Relaxed structures: R3c BiAlO3(11-20) on I-42d CuGaS2(110)

2 cells of BiAlO3(11-20) on 2 of CuGaS2(110), with [2-201] along [1-10]; the film is strained by −1.1% and −3.0% in the plane and +1.0% along its normal. The learned potential PET-MAD placed the film on the substrate, for up to three pairs of terminations. DFT then relaxed up to 6 Å on each side of the interface, with the rest of the substrate held and the rest of the film rigid, and the same atoms of each slab alone.

The interface (28 Al, 28 Bi, 24 Cu, 24 Ga, 84 O and 48 S atoms), relaxed in r2SCAN+rVV10:
236
Lattice="4.3727 6.0972 0 -8.5019 6.0972 0 0 0 56" pbc="T T F"
S -3.189 2.337 7.441
S -5.254 8.434 7.441
S -7.486 5.406 7.765
S -1.048 5.406 7.765
Cu -1.369 3.237 8.294
Ga -5.573 6.471 8.286
Ga 0.864 6.471 8.286
Cu -3.434 9.334 8.294
Cu -6.149 8.968 9.463
Cu 0.289 8.968 9.463
S -4.242 5.25 9.64
S 2.195 5.25 9.64
Ga -2.126 6.092 9.638
Ga 4.312 6.092 9.638
S 0.088 2.283 9.673
S -1.976 8.38 9.673
S -3.174 2.287 11.507
Ga -1.013 3.061 11.517
S -7.455 5.346 11.524
S -1.018 5.346 11.524
Cu -5.294 6.093 11.502
Cu 1.143 6.093 11.502
S -5.239 8.384 11.507
Ga -3.078 9.158 11.517
Cu 0 0 13.393
S 0.029 2.285 13.395
Ga -4.251 3.049 13.393
Ga 2.186 3.049 13.393
S -4.22 5.337 13.391
S 2.218 5.337 13.391
Cu -2.065 6.097 13.393
S -2.035 8.382 13.395
S -3.187 2.288 15.271
Cu -1.032 3.049 15.269
S -1.003 5.334 15.267
Ga -5.283 6.097 15.269
Ga 1.154 6.097 15.269
S -5.252 8.385 15.271
Cu -3.097 9.146 15.269
S -3.067 11.431 15.267
Ga 0 0 17.145
S 0.031 2.288 17.143
Cu -4.251 3.049 17.145
Cu 2.186 3.049 17.145
S -4.221 5.334 17.146
S 2.216 5.334 17.146
Ga -2.065 6.097 17.145
S -2.033 8.385 17.143
Ga -1.032 3.049 19.02
S -7.438 5.337 19.022
S -1.001 5.337 19.022
Cu -5.283 6.097 19.02
Cu 1.154 6.097 19.02
S -5.254 8.382 19.019
S 1.183 8.382 19.019
Ga -3.097 9.146 19.02
Cu 0 0 20.896
S 0.029 2.285 20.898
Ga -4.251 3.049 20.896
Ga 2.186 3.049 20.896
S -4.22 5.337 20.894
S 2.218 5.337 20.894
Cu -2.065 6.097 20.896
S -2.035 8.382 20.898
S -3.187 2.288 22.774
Cu -1.032 3.049 22.772
S -1.003 5.334 22.77
Ga -5.283 6.097 22.772
Ga 1.154 6.097 22.772
S -5.252 8.385 22.774
Cu -3.097 9.146 22.772
S -3.067 11.431 22.77
S 0.032 2.286 24.642
Cu -4.257 3.054 24.638
Cu 2.177 3.057 24.632
S -4.222 5.332 24.644
S -2.032 8.386 24.649
S 2.21 5.333 24.65
Ga -2.063 6.095 24.652
Ga 4.367 6.092 24.653
Ga -1.031 3.057 26.515
S -1.004 5.342 26.534
Cu -5.306 6.081 26.507
Cu 1.159 6.071 26.544
S -5.252 8.368 26.49
S 1.196 8.359 26.492
Ga -3.103 9.146 26.523
S -3.081 11.431 26.541
Ga -4.208 3.072 28.333
Ga -6.271 9.205 28.333
S 0.041 2.291 28.382
S -4.283 5.341 28.37
S 2.195 5.378 28.439
Cu -2.15 6.095 28.373
Cu 4.351 6.085 28.42
S -2.032 8.386 28.404
O 0.853 8.404 29.9
O -5.44 8.605 29.873
O -1.058 5.425 30.013
O -3.105 11.368 30.143
Bi 0.811 6.245 30.703
Bi -5.254 5.983 30.849
Bi -3.337 9.332 30.947
O 0.834 1.657 31.084
Bi -0.94 3.002 31.104
O -3.417 4.658 31.113
Al -0.014 0.027 31.412
Al -2.131 6.016 31.385
Al -6.353 9.085 31.375
Al 0.071 9.156 31.404
O -1 7.578 31.492
O -5.173 10.6 31.513
O -1.311 10.172 32.09
O -1.328 1.026 32.219
O 0.815 3.871 32.249
O -3.394 6.832 32.39
O -1.299 5.171 32.697
O -5.55 8.242 32.679
O -3.403 2.551 32.844
O -7.652 5.636 32.899
O -3.303 9.241 33.582
O 0.953 6.166 33.69
Al -4.221 7.609 33.833
Al 0.023 4.58 33.864
Al 2.182 7.576 33.851
Al -2.078 10.649 33.86
Bi -2.985 4.533 33.993
Bi -0.817 7.506 33.95
Bi -7.222 7.569 34.008
Bi -5.073 10.587 33.978
O -1.189 3.068 34.115
O -5.461 6.121 34.162
O -1.116 9.672 35.122
O -1.108 5.453 35.205
O 3.15 6.63 35.151
O -5.333 8.524 35.198
O 1.016 3.943 35.318
O -3.237 7.005 35.326
O 1.033 8.151 35.379
O -3.235 11.171 35.385
O 0.918 1.564 36.359
O -3.333 4.613 36.359
Bi -0.847 3.044 36.602
Al 2.132 3.044 36.603
Bi -5.098 6.092 36.602
Al -2.119 6.093 36.603
Bi 1.34 6.092 36.609
Al 4.319 6.093 36.605
Bi -2.911 9.14 36.609
Al 0.068 9.141 36.605
O 3.104 4.614 36.846
O -1.147 7.662 36.846
O -1.237 0.946 37.795
O -5.488 3.995 37.795
O -1.198 5.115 37.891
O -5.449 8.164 37.891
O 0.927 3.589 38.018
O -3.324 6.638 38.018
O -3.363 2.47 38.114
O -7.614 5.519 38.114
O 0.979 6.138 39.06
O -3.272 9.186 39.06
Bi -2.972 4.568 39.311
Al 0.007 4.568 39.307
Bi -7.223 7.616 39.311
Al -4.244 7.617 39.307
Bi -0.786 7.617 39.304
Al 2.193 7.617 39.305
Bi -5.037 10.665 39.304
Al -2.058 10.666 39.305
O -1.208 3.09 39.548
O -5.459 6.138 39.548
O -1.176 5.519 40.497
O -5.427 8.568 40.497
O 3.114 6.64 40.593
O -1.137 9.688 40.593
O 0.988 8.162 40.72
O -3.263 11.211 40.72
O 0.949 3.994 40.816
O -3.302 7.043 40.816
O 0.918 1.564 41.762
O -3.333 4.613 41.762
Bi -0.847 3.044 42.006
Al 2.132 3.044 42.007
Bi -5.098 6.092 42.006
Al -2.119 6.093 42.007
Bi 1.34 6.092 42.012
Al 4.319 6.093 42.008
Bi -2.911 9.14 42.012
Al 0.068 9.141 42.008
O 3.104 4.614 42.249
O -1.147 7.662 42.249
O -1.237 0.946 43.199
O -5.488 3.995 43.199
O -1.214 5.084 43.289
O -5.465 8.132 43.289
O -3.324 2.492 43.493
O 0.909 3.565 43.454
O -7.575 5.541 43.493
O -3.342 6.614 43.454
O 0.999 6.103 44.368
O -3.252 9.152 44.368
Bi -0.835 7.588 44.61
Bi -5.086 10.637 44.61
Bi -2.999 4.522 44.68
Bi -7.25 7.571 44.68
Al 0.018 4.545 44.774
Al -4.233 7.593 44.774
Al 2.195 7.586 44.757
Al -2.056 10.634 44.757
O -1.269 3.123 45.102
O -5.52 6.171 45.102
O -1.111 5.655 45.809
O -5.362 8.704 45.809
O 0.846 8.001 46.007
O -3.405 11.05 46.007
O 3.079 6.684 46.156
O -1.172 9.732 46.156
O 0.994 4.08 46.331
O -3.257 7.128 46.331
O -3.101 4.428 47.138
O -7.352 7.476 47.138
Al -2 6.173 47.289
Al 0.102 8.982 47.313
Al -6.251 9.222 47.289
Al -4.149 12.03 47.313
Bi 1.184 6.097 47.551
Bi -3.067 9.146 47.551
Bi -1.323 3.254 47.77
Bi -5.574 6.303 47.77
O 2.976 4.776 47.875
O -1.275 7.824 47.875
O -1.047 5.235 48.497
O -5.298 8.284 48.497
O -3.068 2.269 48.555
O -7.319 5.317 48.555

The strained slab of R3c BiAlO3(11-20) alone (28 Al, 28 Bi and 84 O atoms), relaxed in r2SCAN+rVV10:
140
Lattice="4.3727 6.0972 0 -8.5019 6.0972 0 0 0 32" pbc="T T F"
O -0.925 5.385 6.74
O -5.175 8.432 6.74
O 1.217 8.245 6.878
O -3.034 11.293 6.878
O 0.778 1.685 7.449
O -3.473 4.734 7.449
Bi 0.831 6.26 7.572
Bi -3.42 9.308 7.573
Bi -1.03 2.991 7.763
Bi -5.281 6.04 7.762
Al -2.104 5.93 8.001
Al -6.354 8.979 8.001
Al -4.187 3.086 8.051
Al -8.438 6.134 8.051
O -0.899 7.516 8.202
O -5.15 10.564 8.202
O -1.179 1.058 9.002
O -5.429 4.106 9.002
O 0.893 3.632 9.15
O -3.358 6.681 9.15
O -1.339 4.966 9.31
O -5.59 8.014 9.31
O -3.281 2.629 9.533
O -7.533 5.677 9.533
O 0.922 6.177 10.194
O -3.328 9.226 10.194
Al 0.018 4.535 10.552
Al -4.233 7.584 10.552
Al 2.204 7.6 10.557
Al -2.047 10.648 10.557
Bi -3.02 4.55 10.703
Bi -7.271 7.599 10.703
Bi -0.825 7.552 10.667
Bi -5.076 10.601 10.667
O -1.182 3.063 10.969
O -5.433 6.111 10.969
O -1.104 5.537 11.846
O -5.355 8.586 11.846
O 3.101 6.609 11.87
O -1.15 9.657 11.87
O 0.976 8.114 12.048
O -3.275 11.162 12.049
O 1.009 4.003 12.067
O -3.242 7.051 12.067
O 0.921 1.561 13.08
O -3.33 4.61 13.08
Bi -0.844 3.04 13.323
Al 2.135 3.041 13.325
Bi -5.095 6.089 13.323
Al -2.116 6.089 13.325
Bi 1.343 6.088 13.33
Al 4.322 6.089 13.326
Bi -2.908 9.137 13.33
Al 0.071 9.138 13.326
O 3.106 4.61 13.567
O -1.145 7.659 13.567
O -1.234 0.943 14.516
O -5.485 3.991 14.516
O -1.195 5.112 14.612
O -5.446 8.16 14.612
O 0.93 3.586 14.739
O -3.321 6.634 14.739
O -3.36 2.466 14.835
O -7.611 5.515 14.835
O 0.982 6.134 15.782
O -3.269 9.183 15.782
Bi -2.969 4.564 16.032
Al 0.01 4.565 16.028
Bi -7.22 7.613 16.032
Al -4.241 7.614 16.028
Bi -0.784 7.613 16.025
Al 2.196 7.614 16.026
Bi -5.035 10.662 16.025
Al -2.055 10.662 16.026
O -1.205 3.086 16.269
O -5.456 6.135 16.269
O -1.173 5.516 17.218
O -5.424 8.564 17.218
O 3.117 6.636 17.314
O -1.134 9.685 17.314
O 0.991 8.159 17.441
O -3.26 11.207 17.441
O 0.952 3.991 17.537
O -3.299 7.039 17.537
O 0.921 1.561 18.483
O -3.33 4.61 18.483
Bi -0.844 3.04 18.727
Al 2.135 3.041 18.728
Bi -5.095 6.089 18.727
Al -2.116 6.089 18.728
Bi 1.343 6.088 18.734
Al 4.322 6.089 18.73
Bi -2.908 9.137 18.734
Al 0.071 9.138 18.73
O 3.106 4.61 18.971
O -1.145 7.659 18.971
O -1.234 0.943 19.92
O -5.485 3.991 19.92
O -1.211 5.08 20.011
O -5.462 8.129 20.011
O -3.321 2.489 20.214
O 0.912 3.561 20.175
O -7.572 5.537 20.214
O -3.339 6.61 20.175
O 1.002 6.1 21.089
O -3.249 9.148 21.089
Bi -0.832 7.585 21.331
Bi -5.083 10.633 21.331
Bi -2.996 4.519 21.401
Bi -7.247 7.567 21.401
Al 0.021 4.541 21.496
Al -4.23 7.59 21.496
Al 2.197 7.582 21.479
Al -2.054 10.631 21.479
O -1.266 3.119 21.823
O -5.518 6.168 21.823
O -1.108 5.652 22.53
O -5.359 8.7 22.53
O 0.848 7.997 22.729
O -3.403 11.046 22.729
O 3.082 6.68 22.877
O -1.169 9.729 22.877
O 0.996 4.076 23.052
O -3.255 7.125 23.052
O -3.099 4.424 23.859
O -7.35 7.473 23.859
Al -1.997 6.17 24.01
Al 0.105 8.978 24.034
Al -6.248 9.219 24.01
Al -4.146 12.027 24.034
Bi 1.187 6.094 24.272
Bi -3.064 9.142 24.272
Bi -1.32 3.251 24.492
Bi -5.571 6.299 24.492
O 2.978 4.772 24.596
O -1.273 7.821 24.596
O -1.044 5.231 25.218
O -5.295 8.28 25.218
O -3.065 2.265 25.276
O -7.316 5.314 25.276

The interface (28 Al, 28 Bi, 24 Cu, 24 Ga, 84 O and 48 S atoms), relaxed in r2SCAN+rVV10:
236
Lattice="4.3727 6.0972 0 -8.5019 6.0972 0 0 0 56" pbc="T T F"
S -3.189 2.337 7.425
S -5.254 8.434 7.425
S -7.486 5.406 7.749
S -1.048 5.406 7.749
Cu -1.369 3.237 8.278
Ga -5.573 6.471 8.27
Ga 0.864 6.471 8.27
Cu -3.434 9.334 8.278
Cu -6.149 8.968 9.446
Cu 0.289 8.968 9.446
S -4.242 5.25 9.624
S 2.195 5.25 9.624
Ga -2.126 6.092 9.622
Ga 4.312 6.092 9.622
S 0.088 2.283 9.657
S -1.976 8.38 9.657
S -3.174 2.287 11.491
Ga -1.013 3.061 11.501
S -7.455 5.346 11.508
S -1.018 5.346 11.508
Cu -5.294 6.093 11.486
Cu 1.143 6.093 11.486
S -5.239 8.384 11.491
Ga -3.078 9.158 11.501
Cu 0 0 13.377
S 0.029 2.285 13.379
Ga -4.251 3.049 13.377
Ga 2.186 3.049 13.377
S -4.22 5.337 13.375
S 2.218 5.337 13.375
Cu -2.065 6.097 13.377
S -2.035 8.382 13.379
S -3.187 2.288 15.254
Cu -1.032 3.049 15.253
S -1.003 5.334 15.251
Ga -5.283 6.097 15.253
Ga 1.154 6.097 15.253
S -5.252 8.385 15.254
Cu -3.097 9.146 15.253
S -3.067 11.431 15.251
Ga 0 0 17.129
S 0.031 2.288 17.127
Cu -4.251 3.049 17.129
Cu 2.186 3.049 17.129
S -4.221 5.334 17.13
S 2.216 5.334 17.13
Ga -2.065 6.097 17.129
S -2.033 8.385 17.127
Ga -1.032 3.049 19.004
S -7.438 5.337 19.006
S -1.001 5.337 19.006
Cu -5.283 6.097 19.004
Cu 1.154 6.097 19.004
S -5.254 8.382 19.003
S 1.183 8.382 19.003
Ga -3.097 9.146 19.004
Cu 0 0 20.88
S 0.029 2.285 20.882
Ga -4.251 3.049 20.88
Ga 2.186 3.049 20.88
S -4.22 5.337 20.878
S 2.218 5.337 20.878
Cu -2.065 6.097 20.88
S -2.035 8.382 20.882
S -3.187 2.288 22.758
Cu -1.032 3.049 22.756
S -1.003 5.334 22.754
Ga -5.283 6.097 22.756
Ga 1.154 6.097 22.756
S -5.252 8.385 22.758
Cu -3.097 9.146 22.756
S -3.067 11.431 22.754
S 0.043 2.276 24.606
Cu -4.255 3.065 24.622
Cu 2.184 3.056 24.621
S -4.226 5.341 24.634
S 2.211 5.332 24.642
Ga -2.066 6.098 24.635
S -2.026 8.387 24.633
Ga -4.129 12.18 24.641
Ga -1.036 3.048 26.459
S -1.001 5.33 26.512
Cu -5.291 6.085 26.522
Cu 1.152 6.072 26.535
S -5.235 8.378 26.479
S 1.194 8.351 26.468
Ga -3.086 9.143 26.515
S -3.072 11.431 26.531
S 0.114 2.268 28.281
Ga 2.28 3.185 28.301
Ga 0.124 9.131 28.308
S -4.223 5.301 28.358
Cu -2.099 6.091 28.373
Cu 4.314 6.066 28.394
S -2.056 8.378 28.41
S 2.137 5.431 28.475
O 0.883 8.509 29.889
O -5.507 8.62 29.866
O -1.031 5.439 30.067
O -3.202 11.432 30.082
Bi -5.622 6.227 30.589
Bi -1.25 3.257 30.652
Bi 1.083 6.063 31.004
Bi -3.107 9.155 31.211
Al 2.111 3.072 31.347
O -7.373 7.586 31.317
O -3.047 4.479 31.376
O 2.97 4.793 31.415
Al -2.125 6.122 31.363
Al 4.303 6.142 31.382
O -1.293 7.853 31.354
Al 0.066 9.181 31.37
O 0.615 3.947 31.998
O -5.588 4.248 32.009
O -1.287 1.197 32.137
O -3.562 6.931 32.157
O -1.235 5.624 32.818
O 0.831 8.538 32.848
O -5.47 8.65 32.755
O -3.394 11.611 32.874
O -2.971 9.089 33.533
O 1.271 5.998 33.594
Bi -3.148 4.531 33.839
Al -6.431 4.619 33.83
Al -0.021 4.644 33.808
Al 2.187 7.638 33.776
Al -4.277 7.657 33.786
Bi 1.048 1.468 33.854
Bi 3.129 4.614 33.93
O -1.282 3.245 34.008
O -5.534 6.272 34.032
Bi -1.094 7.637 33.965
O -0.948 0.683 34.992
O -0.848 9.817 34.993
O 1.179 3.868 35.109
O -3.057 6.942 35.121
O -5.058 8.598 35.238
O -0.817 5.551 35.258
O 1.23 8.134 35.397
O -3.021 11.181 35.415
O -3.07 4.524 36.304
O -7.321 7.572 36.304
Bi -1.304 3.045 36.547
Al 2.153 3.044 36.55
Bi -5.555 6.093 36.547
Al -2.098 6.093 36.55
Al 4.34 6.093 36.548
Al 0.089 9.141 36.548
Bi 0.881 6.094 36.554
Bi -3.37 9.142 36.554
O -0.882 7.572 36.791
O -5.133 10.62 36.791
O -0.914 5.142 37.74
O -5.165 8.191 37.74
O -0.954 0.973 37.836
O -5.205 4.022 37.836
O -3.079 2.499 37.964
O -7.33 5.548 37.964
O 1.211 3.618 38.059
O -3.04 6.667 38.059
O 1.242 6.048 39.006
O -3.009 9.097 39.006
Bi 3.008 4.569 39.249
Bi -1.243 7.618 39.249
Bi 0.821 1.521 39.256
Bi -3.43 4.569 39.256
Al 0.028 4.568 39.25
Al -4.223 7.617 39.25
Al 2.214 7.617 39.252
Al -2.037 10.666 39.252
O -0.943 2.999 39.493
O -5.194 6.047 39.493
O 3.397 6.666 40.442
O -0.854 9.715 40.442
O -0.893 5.546 40.538
O -5.144 8.595 40.538
O 1.233 4.024 40.665
O -3.018 7.072 40.665
O 1.272 8.191 40.761
O -2.979 11.24 40.761
O -3.07 4.524 41.707
O -7.321 7.572 41.707
Bi -1.304 3.045 41.951
Al 2.153 3.044 41.953
Bi -5.555 6.093 41.951
Al -2.098 6.093 41.953
Bi 0.881 6.094 41.958
Al 4.34 6.093 41.952
Bi -3.37 9.142 41.958
Al 0.089 9.141 41.952
O -0.882 7.572 42.195
O -5.133 10.62 42.195
O -0.914 5.142 43.144
O -5.165 8.191 43.144
O -0.919 0.986 43.282
O -3.054 2.508 43.349
O -5.17 4.035 43.282
O -7.304 5.556 43.349
O 1.175 3.569 43.475
O -3.075 6.617 43.475
O 1.272 6.027 44.3
O -2.979 9.076 44.3
Bi 0.832 1.593 44.598
Bi -3.419 4.642 44.598
Bi 3.064 4.629 44.639
Bi -1.186 7.677 44.639
Al 0.047 4.589 44.688
Al -4.204 7.638 44.688
Al 2.207 7.622 44.68
Al -2.044 10.67 44.68
O -0.972 3.024 45.006
O -5.223 6.072 45.006
O -0.846 5.656 45.861
O -5.097 8.705 45.861
O 3.303 6.686 45.955
O 1.059 8.027 46.019
O -0.948 9.734 45.955
O -3.191 11.075 46.019
O 1.216 4.081 46.137
O -3.035 7.13 46.137
O -3.055 4.51 47.095
O -7.306 7.558 47.095
Al -1.986 6.108 47.175
Al 0.157 9.045 47.193
Al -6.237 9.157 47.175
Al -4.094 12.094 47.193
Bi -1.33 3.221 47.637
Bi -5.581 6.27 47.637
Bi 0.834 6.324 47.632
Bi -3.417 9.372 47.632
O -0.958 7.617 47.673
O -5.209 10.666 47.673
O -1.002 5.189 48.46
O -5.253 8.238 48.46
O -3.091 2.409 48.562
O -7.342 5.457 48.562

The strained slab of R3c BiAlO3(11-20) alone (28 Al, 28 Bi and 84 O atoms), relaxed in r2SCAN+rVV10:
140
Lattice="4.3727 6.0972 0 -8.5019 6.0972 0 0 0 32" pbc="T T F"
O -0.88 5.406 6.71
O -5.128 8.453 6.711
O 1.164 8.241 6.785
O -3.085 11.288 6.785
Bi -1.349 3.278 7.603
O -3.158 4.571 7.562
Bi -5.599 6.327 7.603
Bi 0.863 6.287 7.639
O -7.409 7.619 7.562
Bi -3.386 9.334 7.639
Al -2.039 5.988 8.05
Al -6.289 9.036 8.05
Al -4.185 3.064 8.063
Al -8.435 6.112 8.063
O -0.893 7.545 8.149
O -5.142 10.593 8.148
O -1.002 1.036 9.088
O -5.253 4.085 9.088
O -1.181 4.951 9.244
O -5.432 7.999 9.244
O 1.076 3.625 9.268
O -3.175 6.674 9.269
O -3.084 2.603 9.401
O -7.335 5.651 9.402
O 1.185 6.066 10.208
O -3.065 9.114 10.208
Bi 0.866 1.585 10.586
Bi -3.385 4.633 10.587
Al -0.001 4.561 10.561
Bi 3.012 4.639 10.647
Al -4.252 7.609 10.561
Al 2.21 7.634 10.553
Bi -1.239 7.688 10.648
Al -2.041 10.682 10.553
O -0.946 2.969 10.952
O -5.196 6.018 10.952
O 3.339 6.596 11.756
O -0.912 9.645 11.756
O 1.253 4.03 11.948
O -0.88 5.554 11.893
O -2.998 7.078 11.948
O -5.131 8.603 11.894
O 1.242 8.15 12.111
O -3.009 11.198 12.112
O -3.091 4.521 13.049
O -7.342 7.569 13.049
Bi -1.325 3.041 13.292
Al 2.132 3.041 13.295
Bi -5.577 6.09 13.292
Al -2.119 6.09 13.295
Bi 0.86 6.09 13.299
Al 4.319 6.09 13.293
Bi -3.391 9.139 13.299
Al 0.068 9.138 13.293
O -0.904 7.569 13.536
O -5.155 10.617 13.536
O -0.936 5.139 14.485
O -5.187 8.187 14.485
O -0.975 0.97 14.581
O -5.226 4.018 14.581
O -3.1 2.496 14.708
O -7.351 5.545 14.708
O 1.19 3.615 14.804
O -3.061 6.664 14.804
O 1.221 6.045 15.751
O -3.03 9.094 15.751
Bi 0.799 1.518 16.001
Bi -3.452 4.566 16.001
Al 0.007 4.565 15.995
Bi 2.986 4.566 15.994
Al -4.244 7.614 15.995
Bi -1.265 7.614 15.994
Al 2.192 7.614 15.997
Al -2.058 10.663 15.997
O -0.965 2.996 16.238
O -5.215 6.044 16.238
O 3.376 6.663 17.187
O -0.875 9.712 17.187
O -0.914 5.543 17.283
O -5.165 8.591 17.283
O 1.212 4.02 17.41
O -3.039 7.069 17.41
O 1.251 8.188 17.506
O -3 11.237 17.506
O -3.091 4.521 18.452
O -7.342 7.569 18.452
Bi -1.325 3.041 18.696
Al 2.132 3.041 18.698
Bi -5.577 6.09 18.696
Al -2.119 6.09 18.698
Bi 0.86 6.09 18.703
Al 4.319 6.09 18.697
Bi -3.391 9.139 18.703
Al 0.068 9.138 18.697
O -0.904 7.569 18.939
O -5.155 10.617 18.939
O -0.936 5.139 19.889
O -5.187 8.187 19.889
O -0.94 0.983 20.026
O -5.191 4.032 20.026
O -3.075 2.505 20.094
O -7.326 5.553 20.094
O 1.154 3.565 20.22
O -3.097 6.614 20.22
O 1.251 6.024 21.045
O -3 9.073 21.045
Bi 0.811 1.59 21.343
Bi -3.44 4.638 21.343
Al 0.026 4.586 21.433
Bi 3.043 4.625 21.384
Al -4.225 7.635 21.433
Al 2.186 7.619 21.425
Bi -1.208 7.674 21.384
Al -2.065 10.667 21.425
O -0.994 3.021 21.751
O -5.245 6.069 21.751
O -0.867 5.653 22.606
O -5.118 8.701 22.606
O 3.282 6.682 22.7
O -0.969 9.731 22.7
O 1.038 8.024 22.764
O -3.213 11.072 22.764
O 1.194 4.078 22.882
O -3.057 7.126 22.882
O -3.076 4.506 23.84
O -7.327 7.555 23.84
Al -2.008 6.105 23.92
Al 0.136 9.042 23.938
Al -6.259 9.154 23.92
Al -4.115 12.091 23.938
Bi -1.351 3.218 24.382
O 3.272 4.565 24.418
Bi -5.602 6.267 24.382
Bi 0.812 6.32 24.377
O -0.979 7.614 24.418
Bi -3.439 9.369 24.377
O -1.023 5.186 25.205
O -5.274 8.234 25.205
O -3.113 2.405 25.307
O -7.364 5.454 25.307
